Relaxed crystal structures

Eu3O4Br (Cmcm), relaxed in r2SCAN+rVV10:
{"group": "Cmcm", "cell": {"a": 4.104, "b": 12.043, "c": 11.728}, "sites": [["Eu", "4c", 0, 0.3774, 0.25], ["Eu", "8f", 0, 0.3225, 0.5999], ["O", "4c", 0, 0.5642, 0.25], ["O", "4c", 0, 0.8014, 0.25], ["O", "8f", 0, 0.2673, 0.0886], ["Br", "4a", 0, 0, 0]]}

La3O4Br (Cmcm), relaxed in r2SCAN+rVV10:
{"group": "Cmcm", "cell": {"a": 4.249, "b": 12.553, "c": 12.352}, "sites": [["La", "4c", 0, 0.3795, 0.25], ["La", "8f", 0, 0.3217, 0.601], ["O", "4c", 0, 0.5629, 0.25], ["O", "4c", 0, 0.799, 0.25], ["O", "8f", 0, 0.2672, 0.0898], ["Br", "4a", 0, 0, 0]]}

Th3ON3Br (Cmcm), relaxed in r2SCAN+rVV10:
{"group": "Cmcm", "cell": {"a": 4.226, "b": 12.551, "c": 12.202}, "sites": [["Th", "4c", 0, 0.3709, 0.25], ["Th", "8f", 0, 0.3216, 0.5991], ["O", "4c", 0, 0.5585, 0.25], ["N", "4c", 0, 0.7938, 0.25], ["N", "8f", 0, 0.2642, 0.0885], ["Br", "4a", 0, 0, 0]]}

Zr3ON3Br (Cmcm), relaxed in r2SCAN:
{"group": "Cmcm", "cell": {"a": 3.949, "b": 11.221, "c": 11.093}, "sites": [["Zr", "4c", 0, 0.3772, 0.25], ["Zr", "8f", 0, 0.3064, 0.603], ["O", "4c", 0, 0.5655, 0.25], ["N", "4c", 0, 0.813, 0.25], ["N", "8f", 0, 0.2709, 0.0895], ["Br", "4a", 0, 0, 0]]}

KMnNi3As3 (Cmcm), relaxed in r2SCAN+rVV10:
{"group": "Cmcm", "cell": {"a": 3.97, "b": 11.64, "c": 11.471}, "sites": [["As", "4c", 0, 0.4537, 0.25], ["As", "8f", 0, 0.299, 0.5906], ["Mn", "4c", 0.5, 0.6167, 0.25], ["Ni", "4c", 0, 0.8465, 0.25], ["Ni", "8f", 0, 0.2954, 0.1215], ["K", "4a", 0, 0, 0]]}

KNi3ZnAs3 (Cmcm), no spin, relaxed in r2SCAN+rVV10:
{"group": "Cmcm", "cell": {"a": 4.069, "b": 11.406, "c": 11.426}, "sites": [["K", "4a", 0, 0, 0], ["Ni", "4c", 0, 0.1545, 0.25], ["Ni", "8f", 0, 0.2872, 0.6275], ["Zn", "4c", 0, 0.8897, 0.25], ["As", "4c", 0, 0.5485, 0.25], ["As", "8f", 0, 0.2972, 0.0844]]}

Zr3N3TeF (Cmcm), relaxed in r2SCAN:
{"group": "Cmcm", "cell": {"a": 3.924, "b": 11.809, "c": 11.146}, "sites": [["Zr", "4c", 0, 0.3562, 0.25], ["Zr", "8f", 0, 0.316, 0.5913], ["F", "4c", 0, 0.5495, 0.25], ["N", "4c", 0, 0.7868, 0.25], ["N", "8f", 0, 0.2611, 0.089], ["Te", "4a", 0, 0, 0]]}

Zr3N3SF (Cmcm), relaxed in r2SCAN:
{"group": "Cmcm", "cell": {"a": 3.765, "b": 11.346, "c": 11.378}, "sites": [["Zr", "4c", 0, 0.3396, 0.25], ["Zr", "8f", 0, 0.333, 0.5828], ["F", "4c", 0, 0.526, 0.25], ["N", "4c", 0, 0.7602, 0.25], ["N", "8f", 0, 0.2567, 0.085], ["S", "4a", 0, 0, 0]]}

Zr3N3TeF (Cmcm), relaxed in r2SCAN+rVV10:
{"group": "Cmcm", "cell": {"a": 3.916, "b": 11.771, "c": 11.106}, "sites": [["Zr", "4c", 0, 0.3574, 0.25], ["Zr", "8f", 0, 0.316, 0.5916], ["F", "4c", 0, 0.5505, 0.25], ["N", "4c", 0, 0.788, 0.25], ["N", "8f", 0, 0.2613, 0.0891], ["Te", "4a", 0, 0, 0]]}

Zr3N3SBr (Cmcm), relaxed in r2SCAN:
{"group": "Cmcm", "cell": {"a": 3.92, "b": 12.346, "c": 11.651}, "sites": [["Zr", "4c", 0, 0.3408, 0.25], ["Zr", "8f", 0, 0.311, 0.5934], ["S", "4c", 0, 0.5426, 0.25], ["N", "4c", 0, 0.781, 0.25], ["N", "8f", 0, 0.2617, 0.086], ["Br", "4a", 0, 0, 0]]}

Zr3ON3I (Cmcm), relaxed in r2SCAN:
{"group": "Cmcm", "cell": {"a": 3.989, "b": 11.439, "c": 11.112}, "sites": [["Zr", "4c", 0, 0.3796, 0.25], ["Zr", "8f", 0, 0.3022, 0.6046], ["O", "4c", 0, 0.5701, 0.25], ["N", "4c", 0, 0.8166, 0.25], ["N", "8f", 0, 0.2724, 0.0906], ["I", "4a", 0, 0, 0]]}

Zr3ON3Br (Cmcm), relaxed in r2SCAN+rVV10:
{"group": "Cmcm", "cell": {"a": 3.938, "b": 11.19, "c": 11.071}, "sites": [["Zr", "4c", 0, 0.3773, 0.25], ["Zr", "8f", 0, 0.3068, 0.6029], ["O", "4c", 0, 0.5654, 0.25], ["N", "4c", 0, 0.813, 0.25], ["N", "8f", 0, 0.2708, 0.0894], ["Br", "4a", 0, 0, 0]]}
